Relaxed crystal structures

VSn2 (Fddd), relaxed in PBEsol:
{"group": "Fddd", "origin": 2, "cell": {"a": 5.441, "b": 9.361, "c": 18.509}, "sites": [["V", "16g", 0.125, 0.125, 0.4976], ["Sn", "16g", 0.125, 0.125, 0.0412], ["Sn", "16f", 0.125, 0.4588, 0.125]]}
